Relaxed surfaces of GeSi7C8 (P3m1)

Miller indices refer to the conventional cell with roughly a = 6.2 Å, c = 5.1 Å. A slab's termination, or an adsorbate's site, needn't be the most stable one. Unless it was free, the lattice is the bulk crystal's, which may come from another functional.

A (10-10) slab (16 C, 2 Ge and 14 Si atoms), relaxed in r2SCAN with the first 16 atoms held:
32
Lattice="5.0811 0 0 0 6.1862 0 0 0 22.831" pbc="T T F"
C 1.899 1.545 9.632
Si 5.077 1.549 9.629
C 1.899 4.641 9.632
Si 5.077 4.637 9.629
Si 2.534 0 10.524
C 4.444 0 10.524
Si 2.543 3.093 10.511
C 4.433 3.093 10.471
C 1.899 0 12.307
Si 5.077 0 12.312
Ge 0.008 3.093 12.309
C 1.982 3.093 12.309
Si 2.543 1.535 13.209
C 4.433 1.501 13.228
Si 2.543 4.651 13.209
C 4.433 4.685 13.228
Ge 0.089 0 7.086
C 1.897 0 7.062
C 1.817 3.093 7.053
Si 0.099 3.093 7.22
Si 2.481 1.565 7.785
C 4.363 1.581 7.822
Si 2.481 4.621 7.785
C 4.363 4.605 7.822
C 1.824 1.544 15.034
C 1.824 4.642 15.034
Si 5.006 1.537 15.063
Si 5.006 4.649 15.063
Si 2.632 0 15.638
Si 2.631 3.093 15.622
C 4.353 0 15.794
C 4.354 3.093 15.755

A (11-20) slab (32 C, 4 Ge and 28 Si atoms), relaxed in r2SCAN:
64
Lattice="5.0811 0 0 0 10.7149 0 0 0 26.2759" pbc="T T F"
C 4.349 6.245 6.969
C 1.807 7.984 6.997
Si 0.08 7.816 7.144
Si 2.623 6.412 7.156
C 1.855 5.311 8.437
Si 5.037 5.299 8.404
C 4.391 8.919 8.406
Si 2.506 8.963 8.405
C 4.383 3.616 8.629
Ge 0.105 10.655 8.631
C 1.922 10.678 8.592
Si 2.653 3.688 8.761
Si 2.527 0.9 10.035
Si 5.057 2.682 10.042
Si 2.559 6.276 10.028
C 4.449 6.288 9.961
Si 0.012 8.042 10.021
C 1.912 8.043 10.022
C 4.411 0.931 10.086
C 1.869 2.666 10.07
Si 0.01 0.009 11.602
C 1.909 0.012 11.611
C 4.442 3.513 11.624
Si 2.555 3.557 11.626
Ge 0.011 5.358 11.566
C 1.991 5.353 11.571
Si 2.54 8.94 11.567
C 4.451 8.941 11.562
Si 2.552 0.903 13.143
C 4.442 0.924 13.106
Si 2.552 6.261 13.133
Si 0.005 8.039 13.113
C 1.907 8.039 13.111
Si 0.005 2.682 13.163
C 1.907 2.682 13.165
C 4.442 6.281 13.17
Ge 0.011 0.001 14.71
Si 2.54 3.583 14.709
C 4.451 3.584 14.714
Si 0.01 5.367 14.674
C 1.909 5.37 14.664
Si 2.555 8.914 14.65
C 4.442 8.87 14.651
C 1.991 10.711 14.704
Si 2.559 0.919 16.248
Si 2.527 6.257 16.241
C 4.411 6.288 16.19
C 1.869 8.024 16.206
Si 5.057 8.04 16.234
C 4.449 0.931 16.315
Si 0.012 2.685 16.254
C 1.912 2.686 16.254
Si 2.653 9.045 17.514
Ge 0.105 5.298 17.645
C 4.383 8.973 17.647
C 1.922 5.321 17.684
C 1.855 10.668 17.839
Si 2.506 3.605 17.871
C 4.391 3.561 17.87
Si 5.037 10.657 17.872
Si 2.623 1.054 19.12
Si 0.08 2.458 19.132
C 4.349 0.887 19.307
C 1.807 2.627 19.279

A (10-10) slab (16 C, 2 Ge and 14 Si atoms), relaxed in r2SCAN with the first 16 atoms held:
32
Lattice="5.0811 0 0 0 6.1862 0 0 0 22.8565" pbc="T T F"
C 1.899 0 9.628
Si 5.077 0 9.633
Ge 0.008 3.093 9.63
C 1.982 3.093 9.63
Si 2.543 1.535 10.529
C 4.433 1.501 10.549
Si 2.543 4.651 10.529
C 4.433 4.685 10.549
C 1.899 1.548 12.31
Si 5.077 1.544 12.307
C 1.899 4.638 12.31
Si 5.077 4.642 12.307
C 4.433 0 13.149
Si 2.543 0 13.189
Si 2.534 3.093 13.202
C 4.444 3.093 13.202
C 1.816 1.542 7.065
C 1.816 4.644 7.065
Si 0.093 1.538 7.179
Si 0.093 4.648 7.179
C 4.356 3.093 7.703
Si 2.468 0 7.783
C 4.368 0 7.805
Si 2.474 3.093 7.752
C 1.908 0 15.033
C 1.829 3.093 15.026
Ge 5.03 0 15.082
Si 5.018 3.093 15.059
Si 2.648 1.564 15.642
Si 2.648 4.622 15.642
C 4.359 1.599 15.83
C 4.359 4.587 15.83

A (21-30) slab (48 C, 6 Ge and 42 Si atoms), relaxed in r2SCAN with the first 32 atoms held:
96
Lattice="5.0811 0 0 0 16.3672 0 0 0 25.3863" pbc="T T F"
C 1.899 0.583 11.002
Si 5.077 0.587 11.001
C 1.899 8.769 11
Si 5.077 8.767 11.004
Si 2.543 7.023 11.349
Si 2.534 15.198 11.339
C 4.444 15.198 11.339
C 4.433 7.049 11.379
C 1.899 3.509 12.016
Si 5.077 3.506 12.012
Ge 0.008 11.691 12.014
C 1.982 11.691 12.014
Si 2.543 1.758 12.339
C 4.433 1.771 12.302
Si 2.543 9.925 12.354
C 4.433 9.886 12.362
C 1.899 6.428 13.027
Si 5.077 6.433 13.026
C 1.899 14.614 13.025
Si 5.077 14.613 13.029
Si 2.534 4.676 13.364
C 4.444 4.676 13.364
Si 2.543 12.868 13.374
C 4.433 12.894 13.404
Ge 0.008 1.169 14.039
C 1.982 1.169 14.039
C 1.899 9.354 14.041
Si 5.077 9.351 14.037
C 4.433 7.616 14.327
Si 2.543 7.603 14.364
C 4.433 15.731 14.386
Si 2.543 15.77 14.379
C 1.805 5.234 7.009
C 1.803 13.394 7.016
Si 0.075 5.128 7.171
Si 0.075 13.261 7.193
C 4.345 11.685 7.33
C 4.344 3.556 7.37
Si 2.609 3.728 7.506
Si 2.612 11.881 7.489
C 4.377 6.493 8.137
C 1.834 8.164 8.064
Ge 0.099 16.314 8.103
C 1.915 16.332 8.054
Si 2.495 6.475 8.191
Si 0.106 8.13 8.188
Si 2.497 14.615 8.222
C 4.383 14.572 8.235
Si 5.051 2.906 8.948
Si 5.054 11.08 8.926
C 1.863 2.894 8.979
C 1.869 11.071 8.978
Si 2.517 1.161 9.289
C 4.4 1.201 9.334
Si 2.508 9.333 9.286
C 4.405 9.356 9.315
Ge 0.017 5.839 9.984
C 1.993 5.847 9.976
Si 0.006 14.022 9.989
C 1.906 14.026 9.989
C 4.429 4.033 10.338
Si 2.537 4.086 10.337
Si 2.539 12.284 10.32
C 4.433 12.281 10.265
C 1.897 4.106 15.046
Si 5.074 4.091 15.049
C 1.898 12.289 15.052
Si 5.075 12.276 15.057
Si 2.554 2.364 15.384
C 4.443 2.38 15.441
Si 2.548 10.541 15.371
C 4.453 10.528 15.393
C 1.947 7.008 16.075
Ge 5.066 7.03 16.117
C 1.86 15.19 16.068
Si 5.048 15.209 16.092
C 4.403 5.231 16.426
Si 2.521 5.26 16.444
Si 2.522 13.465 16.432
C 4.405 13.486 16.378
C 1.849 1.727 17.133
C 1.853 9.929 17.125
Si 2.648 0.075 17.153
Si 5.03 1.721 17.168
Si 2.66 8.282 17.182
Si 5.041 9.922 17.166
C 4.376 0.028 17.301
C 4.377 8.254 17.39
Si 0.073 4.428 17.902
C 1.806 4.621 18.023
Ge 0.071 12.714 17.99
C 1.893 12.843 18.051
Si 2.621 3.047 18.185
Si 2.632 11.23 18.197
C 4.347 2.923 18.399
C 4.351 11.082 18.422

A (0001) slab (24 C, 3 Ge and 21 Si atoms), relaxed in r2SCAN with the first 16 atoms held:
48
Lattice="6.1862 0 0 -3.0931 5.3574 0 0 0 27.252" pbc="T T F"
C 3.093 0.002 12.031
C 1.548 2.678 12.031
C 4.638 2.678 12.031
C 0 0 12.115
Si 0 1.799 12.675
Si 3.093 1.786 12.667
Si -1.535 4.458 12.675
Si 1.535 4.458 12.675
C 0 1.838 14.565
C 3.093 1.786 14.576
C -1.501 4.438 14.565
C 1.501 4.438 14.565
Ge 0 0 15.221
Si -1.544 2.68 15.209
Si 1.544 2.68 15.209
Si 0 5.355 15.209
C 0 0 7.125
C 3.093 0.006 7.19
C 1.552 2.676 7.19
C 4.634 2.676 7.19
Si 0 1.772 7.511
Si -1.558 4.471 7.511
Si 1.558 4.471 7.511
Si 3.093 1.786 7.572
C 0 1.838 9.515
C -1.501 4.438 9.515
C 1.501 4.438 9.515
C 3.093 1.786 9.555
Ge 0 0 10.107
Si -1.545 2.68 10.102
Si 1.545 2.68 10.102
Si 0 5.355 10.102
C -1.544 2.68 17.135
C 1.544 2.68 17.135
C 0 5.354 17.135
C 0 0 17.216
Si 3.093 1.786 17.707
Si 0 1.779 17.779
Si -1.552 4.468 17.779
Si 1.552 4.468 17.779
C 0 1.795 19.702
C 3.093 1.786 19.694
C -1.539 4.46 19.702
C 1.539 4.46 19.702
Si -1.528 2.689 20.097
Si 1.528 2.689 20.097
Si 0 5.336 20.097
Ge 0 0 20.796
